Relaxed structures from a DFT study of Si on Ir's site at the coherent twin boundary on (111) in Ir (Fm-3m)

They can include metastable forms and reference structures, such as a clean host or a free molecule. Learned potentials proposed many of the starting structures, and made any amorphous part.

A guest at one site (Ir191Si), relaxed in r2SCAN:
192
Lattice="8.1569 -4.7094 0 0 9.4187 0 0 0 35.5277" pbc="T T T"
Ir 4.078 -2.355 -0.003
Ir 6.812 -2.38 -0.003
Si 0 0 -0.003
Ir 2.69 0 -0.003
Ir 5.438 0 -0.003
Ir 1.345 2.33 -0.003
Ir 4.078 2.355 -0.003
Ir 6.812 2.38 -0.003
Ir 0 4.709 -0.003
Ir 2.719 4.709 -0.003
Ir 5.467 4.709 -0.003
Ir 1.345 7.089 -0.003
Ir 5.44 -3.141 2.212
Ir 1.349 -0.779 2.202
Ir 4.079 -0.789 2.212
Ir 6.801 -0.783 2.212
Ir 0 1.558 2.202
Ir 2.716 1.568 2.212
Ir 5.434 1.572 2.212
Ir 1.356 3.927 2.212
Ir 4.078 3.92 2.212
Ir 6.808 3.93 2.202
Ir 0 6.282 2.212
Ir 2.723 6.281 2.212
Ir 6.8 -3.926 4.437
Ir 2.721 -1.571 4.443
Ir 5.443 -1.571 4.435
Ir 1.357 0.784 4.437
Ir 4.075 0.781 4.435
Ir 6.796 0.79 4.435
Ir 0 3.142 4.443
Ir 2.714 3.138 4.435
Ir 5.436 3.138 4.443
Ir 1.361 5.499 4.435
Ir 4.082 5.49 4.435
Ir 0 7.852 4.437
Ir 4.075 -2.353 6.638
Ir 6.796 -2.355 6.648
Ir 0 0 6.643
Ir 2.719 0.001 6.648
Ir 5.438 0 6.647
Ir 1.36 2.354 6.648
Ir 4.081 2.356 6.638
Ir 6.798 2.354 6.648
Ir 0 4.706 6.638
Ir 2.719 4.709 6.647
Ir 5.438 4.71 6.648
Ir 1.359 7.063 6.648
Ir 5.437 -3.139 8.872
Ir 1.359 -0.784 8.875
Ir 4.078 -0.785 8.877
Ir 6.798 -0.785 8.877
Ir 0 1.569 8.875
Ir 2.719 1.57 8.872
Ir 5.438 1.571 8.877
Ir 1.359 3.924 8.877
Ir 4.079 3.924 8.877
Ir 6.798 3.925 8.875
Ir 0 6.279 8.872
Ir 2.719 6.28 8.877
Ir 4.078 -2.355 11.105
Ir 6.798 -2.354 11.106
Ir 0 0 11.107
Ir 2.719 0 11.106
Ir 5.438 0 11.104
Ir 1.359 2.355 11.106
Ir 4.078 2.355 11.105
Ir 6.797 2.355 11.106
Ir 0 4.709 11.105
Ir 2.719 4.709 11.104
Ir 5.438 4.709 11.106
Ir 1.36 7.064 11.106
Ir 6.797 -3.924 13.315
Ir 2.719 -1.57 13.316
Ir 5.437 -1.57 13.315
Ir 1.36 0.785 13.315
Ir 4.079 0.785 13.315
Ir 6.797 0.784 13.315
Ir 0 3.14 13.316
Ir 2.719 3.14 13.315
Ir 5.437 3.139 13.316
Ir 1.359 5.494 13.315
Ir 4.078 5.495 13.315
Ir 0 7.849 13.315
Ir 5.438 -3.14 15.539
Ir 1.359 -0.785 15.539
Ir 4.078 -0.785 15.539
Ir 6.798 -0.785 15.539
Ir 0 1.57 15.539
Ir 2.719 1.57 15.539
Ir 5.438 1.57 15.539
Ir 1.359 3.925 15.539
Ir 4.078 3.924 15.539
Ir 6.797 3.924 15.539
Ir 0 6.28 15.539
Ir 2.719 6.279 15.539
Ir 4.078 -2.355 17.76
Ir 6.797 -2.355 17.76
Ir 0 0 17.76
Ir 2.719 0 17.76
Ir 5.438 0 17.76
Ir 1.36 2.355 17.76
Ir 4.078 2.355 17.76
Ir 6.797 2.355 17.76
Ir 0 4.709 17.76
Ir 2.719 4.709 17.76
Ir 5.438 4.709 17.76
Ir 1.36 7.064 17.76
Ir 6.797 -3.924 19.981
Ir 2.719 -1.57 19.981
Ir 5.438 -1.57 19.981
Ir 1.359 0.785 19.981
Ir 4.078 0.785 19.981
Ir 6.798 0.785 19.981
Ir 0 3.139 19.981
Ir 2.719 3.139 19.981
Ir 5.438 3.14 19.981
Ir 1.359 5.494 19.981
Ir 4.078 5.495 19.981
Ir 0 7.849 19.981
Ir 5.437 -3.139 22.205
Ir 1.36 -0.785 22.206
Ir 4.079 -0.785 22.206
Ir 6.797 -0.784 22.206
Ir 0 1.57 22.206
Ir 2.719 1.57 22.205
Ir 5.437 1.57 22.206
Ir 1.359 3.925 22.206
Ir 4.078 3.924 22.206
Ir 6.797 3.924 22.206
Ir 0 6.279 22.205
Ir 2.719 6.279 22.206
Ir 4.078 -2.355 24.416
Ir 6.797 -2.355 24.414
Ir 0 0 24.414
Ir 2.719 0 24.414
Ir 5.438 0 24.416
Ir 1.36 2.355 24.414
Ir 4.078 2.355 24.416
Ir 6.798 2.354 24.414
Ir 0 4.709 24.416
Ir 2.719 4.709 24.416
Ir 5.438 4.71 24.414
Ir 1.359 7.064 24.414
Ir 6.798 -3.925 26.645
Ir 2.719 -1.57 26.648
Ir 5.438 -1.571 26.644
Ir 1.359 0.784 26.645
Ir 4.078 0.785 26.644
Ir 6.798 0.785 26.644
Ir 0 3.14 26.648
Ir 2.719 3.139 26.644
Ir 5.437 3.139 26.648
Ir 1.359 5.495 26.644
Ir 4.079 5.495 26.644
Ir 0 7.85 26.645
Ir 4.081 -2.356 28.882
Ir 6.798 -2.354 28.872
Ir 0 0 28.878
Ir 2.719 -0.001 28.872
Ir 5.438 0 28.874
Ir 1.359 2.355 28.872
Ir 4.075 2.353 28.882
Ir 6.796 2.355 28.872
Ir 0 4.713 28.882
Ir 2.719 4.709 28.874
Ir 5.438 4.708 28.872
Ir 1.36 7.064 28.872
Ir 5.436 -3.138 31.078
Ir 1.357 -0.784 31.084
Ir 4.075 -0.781 31.086
Ir 6.796 -0.79 31.086
Ir 0 1.567 31.084
Ir 2.721 1.571 31.078
Ir 5.443 1.571 31.086
Ir 1.361 3.919 31.086
Ir 4.082 3.928 31.086
Ir 6.8 3.926 31.084
Ir 0 6.277 31.078
Ir 2.714 6.28 31.086
Ir 6.808 -3.93 33.319
Ir 2.716 -1.568 33.309
Ir 5.434 -1.572 33.309
Ir 1.349 0.779 33.319
Ir 4.079 0.789 33.309
Ir 6.801 0.783 33.309
Ir 0 3.137 33.309
Ir 2.723 3.138 33.309
Ir 5.44 3.141 33.309
Ir 1.356 5.492 33.309
Ir 4.078 5.498 33.309
Ir 0 7.861 33.319
